Relaxed point defects in LiCs2Ge3As (R3m)

Each is one defect in a periodic cell, named by the atoms that it adds and removes. Nearby atoms may have rearranged, and its site needn't be the most stable one. Unless it was free, the lattice is the bulk crystal's, which may come from another functional.

One Ge vacancy (As8Cs16Ge23Li8, charge +2), relaxed in r2SCAN:
55
Lattice="-6.8685 -3.9655 -10.8011 0 -7.9311 10.8011 -6.8685 3.9655 10.8011" pbc="T T T"
As -6.832 -4.004 -9.332
Li -6.918 -4.073 -6.752
Ge -6.796 -6.507 -5.945
Ge -8.942 -2.658 -5.928
Ge -4.989 -2.492 -5.796
As -6.827 -7.96 -3.902
As -10.26 -2.013 -3.898
As -3.842 -1.749 -3.855
Cs -6.938 -4.004 -2.67
Li -6.848 -7.934 -1.27
Li -10.264 -1.977 -1.275
Li -3.445 -1.963 -1.167
Ge -10.282 -4.485 -0.557
Ge -3.425 -4.491 -0.58
Ge -12.43 -0.734 -0.572
Ge -1.219 -0.749 -0.579
Ge -6.867 -10.443 -0.545
Ge -9.015 -6.678 -0.544
Ge -4.685 -6.668 -0.544
Ge -8.126 -0.716 -0.498
Ge -5.599 -0.684 -0.457
Cs -6.856 -3.977 1.298
As -10.287 -5.941 1.492
As -3.409 -5.94 1.473
As -6.969 0.037 1.563
Cs -6.971 -7.878 2.589
Cs -10.306 -2.13 2.572
Cs -3.313 -2.048 2.634
Li -6.393 -0.273 3.977
Li -10.264 -5.953 4.119
Li -3.36 -5.823 4.052
Ge -1.181 -4.726 4.85
Ge -10.268 -8.437 4.873
Ge -5.608 -4.842 4.904
Ge -12.404 -4.728 4.864
Ge -8.121 -4.72 4.895
Ge -6.824 -2.593 4.874
Ge -4.63 1.291 4.859
Ge -3.78 -8.271 5.021
Cs -10.334 -2.082 6.727
Cs -3.401 -2.04 6.679
Cs -7.254 -7.745 6.901
As -6.823 -4.001 6.926
Cs -10.381 -5.901 8.136
Cs -3.426 -5.878 8.145
Cs -6.753 -0.064 8.135
Li -6.846 -3.957 9.545
Ge -9.018 -2.717 10.24
Ge -6.882 -6.437 10.335
Ge -4.669 -2.704 10.254
Cs -3.434 -5.985 12.098
Cs -10.395 -5.91 12.078
Cs -6.9 -0.016 12.09
Cs -6.741 -3.89 13.38
Cs -6.819 -3.917 17.528

One Ge vacancy (As8Cs16Ge23Li8, charge -2), relaxed in r2SCAN:
55
Lattice="-6.8685 -3.9655 -10.8011 0 -7.9311 10.8011 -6.8685 3.9655 10.8011" pbc="T T T"
As -6.892 -3.941 -9.267
Li -6.704 -3.843 -6.577
Ge -4.281 -2.955 -6.059
Ge -6.928 -6.442 -5.964
Ge -9.097 -2.775 -5.975
As -3.032 -2.234 -3.978
As -6.878 -7.911 -3.917
As -10.212 -1.919 -3.894
Cs -6.768 -3.926 -2.779
Li -3.435 -1.981 -1.457
Li -6.81 -7.942 -1.286
Li -10.282 -1.969 -1.275
Ge -8.997 -6.695 -0.562
Ge -8.092 -0.741 -0.571
Ge -6.87 -10.441 -0.53
Ge -4.668 -6.675 -0.511
Ge -10.286 -4.503 -0.541
Ge -3.427 -4.476 -0.507
Ge -12.503 -0.753 -0.507
Ge -5.569 -0.754 -0.5
Ge -1.3 -0.71 -0.5
Cs -6.915 -3.965 1.303
As -10.255 -5.977 1.494
As -3.425 -5.957 1.54
As -6.901 0.029 1.512
Cs -10.349 -2.06 2.647
Cs -3.531 -1.921 2.69
Cs -6.741 -7.998 2.76
Li -3.469 -6.149 4.245
Li -10.253 -5.93 4.157
Ge -3.043 -8.695 4.755
Ge -10.273 -8.457 4.836
Ge -12.516 -4.684 4.826
Ge -8.103 -4.607 4.835
Ge -5.583 -4.534 4.821
Li -8.535 0.896 4.777
Ge -1.319 -4.679 4.872
Ge -6.962 -2.315 4.875
Ge -4.8 1.299 4.974
Cs -6.495 -8.163 6.6
Cs -10.393 -2.052 6.731
Cs -3.492 -1.959 6.702
As -6.874 -3.891 6.874
Cs -10.177 -6.015 8.026
Cs -3.439 -6.033 8.036
Cs -6.828 -0.026 8.123
Li -6.849 -3.985 9.495
Ge -6.847 -6.499 10.207
Ge -9.016 -2.709 10.294
Ge -4.658 -2.732 10.263
Cs -10.316 -6.002 12.109
Cs -3.487 -5.957 12.121
Cs -6.972 0.013 12.119
Cs -6.825 -3.95 13.45
Cs -6.898 -3.925 17.531

One As vacancy (As7Cs16Ge24Li8, charge +1), relaxed in r2SCAN:
55
Lattice="-6.8685 -3.9655 -10.8011 0 -7.9311 10.8011 -6.8685 3.9655 10.8011" pbc="T T T"
Li -6.858 -3.967 -6.346
Ge -6.865 -6.496 -5.963
Ge -9.059 -2.7 -5.981
Ge -4.67 -2.691 -5.986
As -6.849 -7.946 -3.906
As -10.3 -1.974 -3.906
As -3.432 -1.992 -3.905
Cs -6.875 -3.962 -2.656
Li -6.851 -7.936 -1.251
Li -10.292 -1.976 -1.248
Li -3.406 -1.969 -1.247
Ge -6.859 -10.5 -0.487
Ge -9.03 -6.684 -0.538
Ge -4.689 -6.666 -0.522
Ge -10.301 -4.487 -0.536
Ge -3.435 -4.479 -0.528
Ge -12.512 -0.704 -0.46
Ge -8.119 -0.724 -0.527
Ge -5.591 -0.732 -0.536
Ge -1.198 -0.695 -0.462
Cs -6.912 -3.973 1.302
As -10.294 -5.951 1.504
As -3.417 -5.951 1.506
As -6.857 0.005 1.504
Cs -6.869 -7.821 2.705
Cs -10.218 -2.034 2.703
Cs -3.527 -2.037 2.704
Li -10.276 -5.94 4.127
Li -3.418 -5.941 4.132
Li -6.851 -0.001 4.13
Ge -10.309 -8.436 4.857
Ge -3.431 -8.442 4.863
Ge -12.451 -4.707 4.853
Ge -8.119 -4.686 4.879
Ge -5.591 -4.699 4.868
Ge -1.252 -4.698 4.868
Ge -6.866 -2.501 4.871
Ge -9.02 1.251 4.859
Ge -4.706 1.273 4.868
Cs -6.919 -7.946 6.715
Cs -10.351 -1.99 6.716
Cs -3.472 -1.984 6.714
As -6.853 -3.965 6.908
Cs -10.304 -5.935 8.066
Cs -3.456 -5.94 8.065
Cs -6.886 -0.014 8.068
Li -6.854 -3.961 9.535
Ge -9.032 -2.706 10.248
Ge -6.864 -6.472 10.252
Ge -4.686 -2.703 10.266
Cs -10.209 -5.889 12.094
Cs -3.58 -5.893 12.098
Cs -6.898 -0.128 12.111
Cs -6.872 -3.964 13.43
Cs -6.905 -3.958 17.33

One As vacancy (As7Cs16Ge24Li8, charge -3), relaxed in r2SCAN:
55
Lattice="-6.8685 -3.9655 -10.8011 0 -7.9311 10.8011 -6.8685 3.9655 10.8011" pbc="T T T"
Li -7.066 -4.098 -7.44
Ge -6.908 -6.422 -6.062
Ge -8.986 -2.77 -6.06
Ge -4.764 -2.739 -5.983
As -6.91 -7.893 -3.92
As -10.243 -2.044 -3.933
As -3.506 -2.022 -3.861
Cs -6.872 -3.971 -2.833
Li -10.373 -1.9 -1.258
Li -6.828 -8.053 -1.241
Li -3.006 -1.734 -0.959
Ge -9.018 -6.692 -0.574
Ge -4.694 -6.591 -0.626
Ge -10.302 -4.485 -0.58
Ge -3.417 -4.393 -0.573
Ge -8.072 -0.759 -0.593
Ge -5.508 -0.754 -0.556
Ge -12.414 -0.654 -0.474
Ge -6.802 -10.431 -0.434
Ge -0.957 -0.592 0.637
Cs -6.91 -3.966 1.24
As -10.184 -5.881 1.508
As -3.468 -5.909 1.457
As -6.847 -0.045 1.475
Cs -6.945 -7.924 2.576
Cs -10.371 -2.037 2.555
Cs -3.54 -2.043 2.722
Li -10.319 -5.954 4.147
Li -3.451 -5.955 4.131
Li -6.881 -0.014 4.144
Ge -10.282 -8.5 4.835
Ge -12.499 -4.664 4.847
Ge -5.656 -4.73 4.847
Ge -1.282 -4.665 4.843
Ge -4.663 1.216 4.846
Ge -3.471 -8.475 4.89
Ge -8.172 -4.718 4.901
Ge -6.934 -2.537 4.852
Ge -9.079 1.235 4.881
Cs -6.952 -7.902 6.683
Cs -10.342 -2.041 6.659
Cs -3.475 -1.993 6.681
As -6.775 -3.915 6.95
Cs -10.526 -6.074 8.199
Cs -3.323 -5.918 8.179
Cs -6.784 0.123 8.206
Li -6.845 -3.954 9.57
Ge -6.824 -6.496 10.245
Ge -9.03 -2.652 10.224
Ge -4.675 -2.711 10.248
Cs -10.334 -5.93 12.146
Cs -3.482 -5.943 12.105
Cs -6.912 -0.064 12.116
Cs -6.874 -3.974 13.524
Cs -6.965 -4.004 17.618

One As vacancy (As7Cs16Ge24Li8, charge -2, atomic moments summing to 0.3 μB), relaxed in r2SCAN:
55
Lattice="-6.8685 -3.9655 -10.8011 0 -7.9311 10.8011 -6.8685 3.9655 10.8011" pbc="T T T"
Li -7.081 -4.1 -7.379
Ge -6.917 -6.427 -6.049
Ge -8.991 -2.77 -6.05
Ge -4.76 -2.742 -5.986
As -6.897 -7.867 -3.925
As -10.231 -2.047 -3.933
As -3.501 -2.021 -3.865
Cs -6.867 -3.964 -2.831
Li -6.824 -8.053 -1.264
Li -10.372 -1.894 -1.275
Li -3.011 -1.737 -0.934
Ge -9.001 -6.679 -0.571
Ge -4.704 -6.59 -0.604
Ge -10.287 -4.468 -0.577
Ge -3.421 -4.394 -0.573
Ge -8.072 -0.764 -0.581
Ge -5.511 -0.758 -0.554
Ge -6.797 -10.455 -0.473
Ge -12.425 -0.651 -0.492
Ge -0.954 -0.575 0.68
Cs -6.914 -3.967 1.257
As -10.242 -5.914 1.484
As -3.456 -5.905 1.459
As -6.844 -0.038 1.476
Cs -6.905 -7.985 2.586
Cs -10.391 -1.973 2.565
Cs -3.539 -2.037 2.72
Li -10.326 -5.961 4.149
Li -3.435 -5.97 4.127
Li -6.881 0.007 4.14
Ge -10.279 -8.498 4.841
Ge -12.499 -4.665 4.847
Ge -3.471 -8.479 4.883
Ge -8.159 -4.706 4.907
Ge -5.632 -4.721 4.852
Ge -1.282 -4.673 4.86
Ge -6.908 -2.52 4.856
Ge -9.078 1.234 4.881
Ge -4.664 1.221 4.852
Cs -6.942 -7.933 6.69
Cs -10.358 -2.024 6.668
Cs -3.479 -1.993 6.685
As -6.846 -3.959 6.917
Cs -10.508 -6.073 8.193
Cs -3.316 -5.96 8.154
Cs -6.816 0.155 8.174
Li -6.858 -3.961 9.56
Ge -6.828 -6.501 10.241
Ge -9.042 -2.658 10.224
Ge -4.663 -2.698 10.266
Cs -3.503 -5.956 12.112
Cs -10.288 -5.917 12.129
Cs -6.929 -0.064 12.12
Cs -6.875 -3.976 13.519
Cs -6.937 -3.987 17.567

One interstitial Cs atom (As8Cs17Ge24Li8, charge +1), loosely relaxed in r2SCAN:
57
Lattice="-6.8685 -3.9655 -10.8011 0 -7.9311 10.8011 -6.8685 3.9655 10.8011" pbc="T T T"
As -6.875 -3.993 -9.302
Li -6.923 -4.096 -6.648
Ge -6.604 -6.689 -6.055
Ge -4.796 -2.721 -5.974
Ge -9.136 -2.838 -5.873
As -10.329 -1.611 -4.028
As -3.629 -1.981 -3.892
Cs -6.87 -3.95 -2.735
Li -6.792 -8.051 -1.43
Li -10.349 -1.975 -1.337
Li -3.601 -1.993 -1.16
Ge -8.97 -6.743 -0.657
Ge -6.906 -10.497 -0.573
Ge -4.734 -6.746 -0.568
Ge -12.569 -0.828 -0.576
Ge -10.215 -4.522 -0.54
Ge -3.596 -4.519 -0.452
Ge -5.716 -0.756 -0.478
Ge -8.225 -0.701 -0.54
Ge -1.357 -0.733 -0.471
Cs -6.929 -3.996 1.306
As -10.176 -6.061 1.416
As -3.522 -6.057 1.512
As -6.996 0.017 1.519
Cs -6.808 -7.976 2.586
Cs -10.25 -1.96 2.599
Cs -3.417 -1.987 2.688
Li -9.883 -5.966 3.926
Li -3.235 -5.986 4.102
Li -6.899 0.108 4.141
Ge -10.037 -8.391 4.593
Ge -12.024 -4.811 4.571
Ge -4.747 1.604 4.722
Ge -7.906 -4.703 4.814
Ge -6.795 -2.469 4.808
Ge -3.532 -8.466 4.855
Ge -5.394 -4.614 4.87
Ge -9.14 1.237 4.914
Cs -6.949 -7.939 6.646
Cs -10.27 -2.093 6.626
As -13.23 -4.304 6.694
Cs -2.681 -3.236 6.746
As -6.758 -3.924 6.877
Cs -4.759 -0.777 7.094
Cs -10.195 -5.974 8.049
Cs -3.648 -6.373 8.235
Cs -7.728 0.296 8.337
Li -6.872 -3.93 9.508
Ge -4.636 -2.739 10.209
Ge -6.938 -6.468 10.265
Ge -9.079 -2.687 10.252
Cs -6.837 -0.086 12.028
Cs -10.405 -5.99 12.078
Cs -3.468 -5.969 12.066
Cs -6.878 -4.055 13.343
Ge -7.633 -1.067 15.437
Cs -6.934 -4.029 17.487

One interstitial Li atom (As8Cs16Ge24Li9, charge +1), relaxed in r2SCAN:
57
Lattice="-6.8685 -3.9655 -10.8011 0 -7.9311 10.8011 -6.8685 3.9655 10.8011" pbc="T T T"
As -6.839 -3.986 -9.318
Li -6.795 -4.058 -6.679
Ge -6.721 -6.571 -5.951
Ge -9.015 -2.923 -5.929
Ge -4.742 -2.648 -5.947
As -6.717 -8.033 -3.899
As -10.264 -2.227 -3.86
As -3.471 -1.939 -3.909
Cs -6.711 -3.898 -2.668
Li -6.806 -7.936 -1.262
Li -3.407 -1.964 -1.284
Li -10.266 -2.041 -1.237
Ge -12.441 -0.742 -0.566
Ge -8.124 -0.696 -0.589
Ge -5.588 -0.695 -0.593
Ge -1.227 -0.72 -0.562
Ge -6.832 -10.439 -0.548
Ge -4.665 -6.654 -0.526
Ge -3.394 -4.48 -0.534
Ge -8.964 -6.73 -0.408
Ge -10.254 -4.538 -0.447
Cs -6.88 -3.935 1.225
As -6.859 0.111 1.404
As -3.395 -5.948 1.505
As -10.28 -6.015 1.588
Cs -3.22 -2.038 2.492
Cs -6.841 -7.964 2.645
Cs -10.468 -1.951 2.566
Li -7.045 0.098 3.961
Li -3.425 -5.859 4.135
Li -10.215 -6.138 4.198
Ge -7.459 -2.509 4.527
Ge -5.519 -4.262 4.754
Ge -9.097 1.339 4.836
Ge -10.391 -8.735 4.879
Ge -3.521 -8.375 4.866
Ge -12.35 -4.807 4.853
Ge -1.142 -4.767 4.874
Ge -4.68 0.915 4.962
Ge -7.948 -4.864 5.064
Li -5.341 -1.606 5.328
Cs -6.946 -8.051 6.69
Cs -10.395 -1.937 6.729
As -6.766 -3.463 6.793
Cs -2.882 -2.101 7
Cs -10.329 -5.971 8.116
Cs -3.451 -5.981 8.075
Cs -6.924 0.105 8.194
Li -6.83 -3.908 9.468
Ge -6.884 -6.439 10.114
Ge -4.62 -2.767 10.308
Ge -9.009 -2.717 10.254
Cs -3.469 -6.015 12.103
Cs -10.33 -5.945 12.092
Cs -6.848 -0.099 12.11
Cs -6.887 -3.999 13.436
Cs -6.922 -4.027 17.485

One interstitial Ge atom (As8Cs16Ge25Li8, charge +2), relaxed in r2SCAN:
57
Lattice="-6.8685 -3.9655 -10.8011 0 -7.9311 10.8011 -6.8685 3.9655 10.8011" pbc="T T T"
Li -6.889 -4.016 -6.462
Ge -4.664 -2.726 -6.11
Ge -9.062 -2.723 -5.957
Ge -6.9 -6.533 -5.918
As -3.406 -2.009 -3.987
As -6.892 -7.994 -3.857
As -10.334 -2.01 -3.888
Cs -6.885 -3.985 -2.735
Li -3.554 -2.022 -1.48
Li -6.854 -7.807 -1.279
Li -10.19 -2.032 -1.305
Ge -1.277 -0.716 -0.796
Ge -4.641 -6.65 -0.56
Ge -3.428 -4.416 -0.571
Ge -5.589 -0.755 -0.593
Ge -8.125 -0.661 -0.557
Ge -9.055 -6.677 -0.504
Ge -10.34 -4.478 -0.5
Ge -7.059 -10.414 -0.187
Ge -12.558 -0.856 -0.203
Cs -6.96 -3.978 1.259
As -6.809 0.002 1.449
As -10.314 -5.942 1.533
As -3.401 -5.875 1.457
Ge -0.888 -0.504 1.66
Cs -6.888 -7.734 2.744
Cs -3.783 -2.2 2.769
Cs -10.166 -2.09 2.751
Li -3.435 -5.953 4.099
Li -6.839 -0.034 4.087
Li -10.294 -5.96 4.162
Ge -3.438 -8.468 4.784
Ge -9.011 1.234 4.775
Ge -10.311 -8.462 4.887
Ge -12.468 -4.731 4.913
Ge -8.141 -4.706 4.899
Ge -5.62 -4.725 4.884
Ge -1.273 -4.747 4.912
Ge -6.89 -2.527 4.882
Ge -4.715 1.245 4.879
Cs -6.9 -8.013 6.67
Cs -10.385 -1.979 6.678
Cs -3.474 -1.999 6.725
As -6.871 -3.983 6.924
Cs -10.236 -5.921 8.02
Cs -3.515 -5.924 8
Cs -6.888 -0.08 7.995
Li -6.848 -3.943 9.535
Ge -6.773 -6.473 10.178
Ge -8.987 -2.591 10.183
Ge -4.702 -2.699 10.286
Cs -9.724 -5.585 12.084
Cs -3.715 -5.844 12.167
Cs -6.918 -0.242 12.204
As -12.558 -7.225 12.569
Cs -6.727 -3.879 13.567
Cs -6.918 -4.002 17.406

One interstitial Ge atom (As8Cs16Ge25Li8, charge +4), loosely relaxed in r2SCAN:
57
Lattice="-6.8685 -3.9655 -10.8011 0 -7.9311 10.8011 -6.8685 3.9655 10.8011" pbc="T T T"
As -6.843 -3.943 -9.297
Li -6.769 -3.945 -6.701
Ge -6.668 -6.459 -6.043
Ge -8.9 -2.596 -6.045
Ge -4.631 -2.695 -5.938
As -6.692 -7.922 -3.981
As -10.192 -1.896 -3.983
As -3.353 -1.974 -3.894
Cs -6.586 -3.85 -2.734
Li -6.732 -7.97 -1.387
Li -10.31 -1.921 -1.375
Li -3.387 -1.966 -1.266
Ge -9.089 -6.974 -0.567
Ge -8.096 -0.806 -0.55
Ge -5.567 -0.733 -0.562
Ge -6.893 -10.432 -0.546
Ge -4.701 -6.618 -0.526
Ge -10.662 -4.478 -0.485
Ge -3.398 -4.457 -0.548
Ge -12.474 -0.726 -0.535
Ge -1.258 -0.717 -0.509
Cs -6.641 -3.849 1.175
As -9.877 -5.779 1.383
As -3.448 -5.909 1.508
As -6.869 -0.056 1.487
Cs -6.756 -8.046 2.605
Cs -10.339 -1.846 2.608
Cs -3.326 -1.93 2.654
Li -10.341 -5.999 3.934
Li -6.787 0.231 4.037
Li -3.161 -6.023 4.063
Ge -7.971 -4.628 4.377
Ge -10.236 -8.42 4.745
Ge -12.364 -4.7 4.752
Ge -1.16 -4.613 4.836
Ge -4.557 1.236 4.834
Ge -3.409 -8.448 4.868
Ge -8.987 1.237 4.876
Ge -5.582 -4.841 5.18
Ge -7.017 -2.463 5.223
Cs -2.716 -1.595 6.581
Cs -6.872 -8.154 6.744
As -7.6 -4.495 6.847
Cs -10.462 -1.929 6.76
Ge -5.54 -3.2 7.124
Cs -3.247 -6.169 8.074
Cs -10.538 -6.115 8.124
Cs -6.932 0.27 8.094
Li -7.046 -4.069 9.587
Ge -4.639 -2.773 9.766
Ge -6.873 -6.519 10.254
Ge -9.05 -2.682 10.268
Cs -3.497 -6.115 12.113
Cs -10.292 -5.928 12.085
Cs -7.06 0.045 12.118
Cs -6.845 -3.961 13.424
Cs -6.842 -3.953 17.408

One interstitial Ge atom (As8Cs16Ge25Li8, charge -2), loosely relaxed in r2SCAN:
57
Lattice="-6.8685 -3.9655 -10.8011 0 -7.9311 10.8011 -6.8685 3.9655 10.8011" pbc="T T T"
Ge -6.974 -4.885 -9.225
Li -6.99 -4.167 -6.692
Ge -4.89 -2.668 -6.022
Ge -6.897 -6.566 -5.818
Ge -8.932 -2.682 -5.828
As -10.501 -2.032 -3.879
As -6.877 -8.176 -3.839
As -3.297 -1.933 -3.84
Cs -6.834 -3.948 -2.8
Li -10.306 -2.018 -1.32
Li -3.387 -1.967 -1.325
Li -6.828 -8.17 -1.209
Ge -1.322 -0.69 -0.653
Ge -8.964 -6.711 -0.564
Ge -4.738 -6.662 -0.566
Ge -10.289 -4.528 -0.569
Ge -3.494 -4.466 -0.575
Ge -12.532 -1.046 -0.608
Ge -8.131 -0.675 -0.596
Ge -5.583 -0.739 -0.583
Ge -6.622 -10.612 -0.249
Cs -7.027 -3.758 1.257
As -6.858 0.03 1.441
As -10.256 -5.982 1.479
As -3.441 -5.944 1.455
As -6.467 -10.492 2.353
Cs -6.864 -7.293 2.631
Cs -3.432 -2.057 2.626
Cs -10.486 -1.789 2.633
Li -3.431 -5.995 4.133
Li -6.911 0.122 4.089
Li -10.273 -5.956 4.151
Ge -6.897 -2.4 4.848
Ge -9.193 1.223 4.805
Ge -4.61 1.222 4.752
Ge -10.247 -8.475 4.91
Ge -3.567 -8.47 4.896
Ge -12.461 -4.76 4.876
Ge -1.251 -4.786 4.869
Ge -8.133 -4.597 4.913
Ge -5.595 -4.586 4.891
Cs -6.908 -7.929 6.66
Cs -10.405 -1.96 6.663
Cs -3.467 -1.962 6.694
As -6.864 -3.823 6.915
Cs -10.46 -6.109 8.146
Cs -3.351 -6.076 8.103
Cs -6.964 0.093 8.053
Li -6.861 -3.93 9.531
Ge -6.809 -6.46 10.187
Ge -4.62 -2.783 10.245
Ge -9.079 -2.689 10.177
Cs -10.13 -5.817 12.089
Cs -6.895 -0.328 12.085
Cs -3.177 -6.018 12.159
Cs -6.749 -4.081 13.493
Cs -6.92 -4.062 17.475

One interstitial Ge atom (As8Cs16Ge25Li8, charge +1, atomic moments summing to 0.5 μB), relaxed in r2SCAN:
57
Lattice="-6.8685 -3.9655 -10.8011 0 -7.9311 10.8011 -6.8685 3.9655 10.8011" pbc="T T T"
Li -6.881 -4.021 -6.582
Ge -4.678 -2.756 -6.023
Ge -9.066 -2.744 -5.989
Ge -6.903 -6.512 -5.901
As -6.878 -7.978 -3.853
As -10.315 -1.995 -3.905
As -3.393 -2.018 -3.932
Cs -6.878 -3.966 -2.759
Li -3.512 -1.999 -1.413
Li -10.227 -1.988 -1.324
Li -6.846 -7.872 -1.247
Ge -1.22 -0.87 -0.759
Ge -3.44 -4.429 -0.564
Ge -5.596 -0.763 -0.575
Ge -8.132 -0.687 -0.552
Ge -9.055 -6.67 -0.523
Ge -4.632 -6.663 -0.541
Ge -10.308 -4.456 -0.537
Ge -12.49 -0.772 -0.398
Ge -6.977 -10.428 -0.249
Cs -6.935 -4.028 1.265
As -10.313 -5.905 1.51
As -3.388 -5.877 1.478
As -6.833 -0.002 1.461
Ge -1.099 -0.171 1.61
As -12.525 0.504 1.749
Cs -6.867 -7.878 2.717
Cs -10.13 -2.082 2.738
Cs -3.753 -2.178 2.753
Li -10.294 -5.958 4.149
Li -3.424 -5.981 4.126
Li -6.853 -0.024 4.107
Ge -3.455 -8.491 4.832
Ge -9.025 1.217 4.82
Ge -10.306 -8.466 4.863
Ge -12.469 -4.716 4.905
Ge -8.132 -4.727 4.898
Ge -5.609 -4.747 4.891
Ge -1.269 -4.735 4.918
Ge -6.877 -2.545 4.892
Ge -4.715 1.248 4.873
Cs -6.911 -8.01 6.672
Cs -10.378 -1.986 6.69
Cs -3.474 -2.005 6.714
As -6.871 -4.009 6.929
Cs -3.465 -5.981 8.047
Cs -6.881 -0.062 8.006
Cs -10.285 -5.945 8.062
Li -6.843 -3.951 9.543
Ge -6.801 -6.486 10.186
Ge -8.977 -2.597 10.21
Ge -4.711 -2.651 10.267
Cs -3.8 -5.758 12.143
Cs -9.784 -5.617 12.129
Cs -6.909 -0.081 12.188
Cs -6.784 -3.808 13.574
Cs -6.911 -4.012 17.441

One interstitial Ge atom (As8Cs16Ge25Li8, charge -1, atomic moments summing to 0.5 μB), relaxed in r2SCAN:
57
Lattice="-6.8685 -3.9655 -10.8011 0 -7.9311 10.8011 -6.8685 3.9655 10.8011" pbc="T T T"
Ge -7.001 -4.806 -9.333
Li -7 -4.15 -6.607
Ge -4.843 -2.682 -6.013
Ge -6.9 -6.583 -5.866
Ge -8.974 -2.683 -5.812
As -10.501 -2.017 -3.872
As -3.354 -1.966 -3.86
As -6.863 -8.105 -3.848
Cs -6.838 -3.952 -2.779
Li -3.44 -1.992 -1.35
Li -10.258 -2.041 -1.326
Li -6.837 -8.137 -1.202
Ge -1.363 -0.657 -0.727
Ge -8.966 -6.713 -0.555
Ge -4.721 -6.674 -0.554
Ge -10.285 -4.536 -0.559
Ge -3.476 -4.476 -0.567
Ge -12.49 -1.033 -0.624
Ge -8.125 -0.671 -0.593
Ge -5.583 -0.735 -0.588
Ge -6.627 -10.653 -0.226
Cs -7.018 -3.77 1.253
As -6.846 0.026 1.442
As -10.254 -5.99 1.488
As -3.43 -5.948 1.467
As -6.422 -10.512 2.343
Cs -3.496 -2.056 2.647
Cs -10.46 -1.8 2.64
Cs -6.862 -7.302 2.663
Li -10.264 -5.954 4.149
Li -3.445 -5.982 4.136
Li -6.907 0.106 4.085
Ge -6.9 -2.405 4.849
Ge -9.163 1.227 4.812
Ge -4.641 1.231 4.774
Ge -10.271 -8.467 4.907
Ge -3.56 -8.469 4.886
Ge -12.462 -4.778 4.881
Ge -1.255 -4.807 4.898
Ge -8.139 -4.597 4.911
Ge -5.602 -4.59 4.893
Cs -6.913 -7.94 6.658
Cs -10.395 -1.97 6.667
Cs -3.471 -1.963 6.698
As -6.871 -3.828 6.916
Cs -6.945 0.058 8.042
Cs -10.38 -6.07 8.105
Cs -3.422 -6.031 8.074
Li -6.853 -3.933 9.529
Ge -6.801 -6.458 10.189
Ge -9.061 -2.693 10.19
Ge -4.618 -2.787 10.252
Cs -10.077 -5.817 12.1
Cs -6.879 -0.351 12.115
Cs -3.227 -5.999 12.169
Cs -6.747 -4.08 13.499
Cs -6.938 -4.061 17.455

One interstitial As atom (As9Cs16Ge24Li8, charge +1), relaxed in r2SCAN:
57
Lattice="-6.8685 -3.9655 -10.8011 0 -7.9311 10.8011 -6.8685 3.9655 10.8011" pbc="T T T"
As -6.765 -4.068 -9.357
Li -6.862 -3.988 -6.729
Ge -6.808 -6.506 -6.053
Ge -8.998 -2.684 -5.982
Ge -4.737 -2.693 -5.967
As -6.865 -7.912 -3.975
As -10.272 -1.926 -3.973
As -3.489 -1.991 -3.919
Cs -6.834 -3.893 -2.807
Li -6.802 -8.001 -1.371
Li -10.168 -1.78 -1.425
Li -3.403 -1.975 -1.308
Ge -6.872 -10.494 -0.56
Ge -4.74 -6.637 -0.562
Ge -3.439 -4.488 -0.589
Ge -12.384 -0.75 -0.622
Ge -1.154 -0.838 -0.597
Ge -5.569 -0.701 -0.604
Ge -8.076 -0.58 -0.601
Ge -9.117 -6.634 -0.528
Ge -10.233 -4.249 -0.513
Cs -6.742 -3.806 1.309
As -3.46 -5.946 1.469
As -6.824 0.018 1.467
As -9.955 -5.436 1.635
Cs -3.368 -2.214 2.58
Cs -6.901 -7.906 2.661
Cs -10.259 -1.831 2.694
Li -3.452 -5.938 4.124
Li -6.855 0.014 4.093
Li -10.226 -5.933 4.229
Ge -10.315 -8.462 4.72
Ge -12.449 -4.75 4.812
Ge -1.228 -4.719 4.795
Ge -6.881 -2.474 4.837
Ge -9.08 1.259 4.842
Ge -4.676 1.256 4.837
Ge -3.488 -8.44 4.862
Ge -8.14 -4.65 4.882
Ge -5.617 -4.683 4.851
Cs -3.359 -1.939 6.311
Cs -6.926 -7.877 6.67
Cs -10.368 -2.013 6.672
As -6.829 -3.892 6.903
Cs -6.999 0.108 7.883
Cs -10.259 -5.91 8.036
Cs -3.458 -5.894 8.057
Li -6.821 -3.871 9.526
As -4.688 -2.199 9.469
Ge -9.077 -2.735 10.228
Ge -6.721 -6.374 10.292
Ge -4.401 -3.373 11.594
Cs -6.919 -0.073 12.049
Cs -10.385 -5.934 12.054
Cs -3.325 -6.569 12.226
Cs -7.146 -4.117 13.649
Cs -6.903 -3.932 17.498
